Relaxed structures: Fm-3m CaS(100) on P4/nmm NdOCl(001)

1 cell of CaS(100) on 1 of NdOCl(001), with [01-1] along [100]; the film is strained by +0.3% and +0.3% in the plane and +0.1% along its normal. The learned potential PET-MAD placed the film on the substrate, for up to three pairs of terminations. DFT then relaxed up to 6 Å on each side of the interface, with the rest of the substrate held and the rest of the film rigid, and the same atoms of each slab alone.

The interface (7 Ca, 6 Cl, 6 Nd, 6 O and 7 S atoms), relaxed in r2SCAN+rVV10:
32
Lattice="4.0312 0 0 0 4.0312 0 0 0 51.84" pbc="T T F"
Cl 2.015 0.002 6.584
Nd 0.002 2.016 8.021
O 0.005 0.001 9.267
O 2.02 2.016 9.264
Nd 2.018 0.002 10.504
Cl 0 2.016 11.896
Cl 2.016 0 13.628
Nd 0 2.016 14.959
O 0 0 16.145
O 2.016 2.016 16.145
Nd 2.016 0 17.331
Cl 0 2.016 18.661
Cl 2.016 0 20.393
Nd 0 2.014 21.743
O 2.016 2.014 22.935
O 0 4.03 22.935
Nd 2.016 4.03 24.131
Cl 0.001 2.014 25.403
S 2.017 4.027 28.008
Ca 0.002 2.011 28.148
S 0.002 2.011 30.934
Ca 2.018 4.026 30.895
Ca 0.002 2.011 33.752
S 2.018 4.027 33.752
S 0.002 2.011 36.598
Ca 2.018 4.027 36.598
Ca 0.002 2.011 39.445
S 2.018 4.027 39.445
S 0.003 2.01 42.264
Ca 2.02 4.026 42.299
Ca 0.006 2.008 45.054
S 2.021 4.025 45.136

The strained slab of Fm-3m CaS(100) alone (7 Ca and 7 S atoms), relaxed in r2SCAN+rVV10:
14
Lattice="4.0312 0 0 0 4.0312 0 0 0 30.24" pbc="T T F"
S 2.019 4.028 6.579
Ca 0.004 2.012 6.673
S 0.003 2.013 9.448
Ca 2.019 4.029 9.426
Ca 0.003 2.014 12.274
S 2.018 4.03 12.274
S 0.003 2.014 15.12
Ca 2.018 4.03 15.12
Ca 0.003 2.014 17.966
S 2.018 4.03 17.966
S 0.003 2.014 20.786
Ca 2.021 4.029 20.821
Ca 0.006 2.011 23.576
S 2.021 4.028 23.658
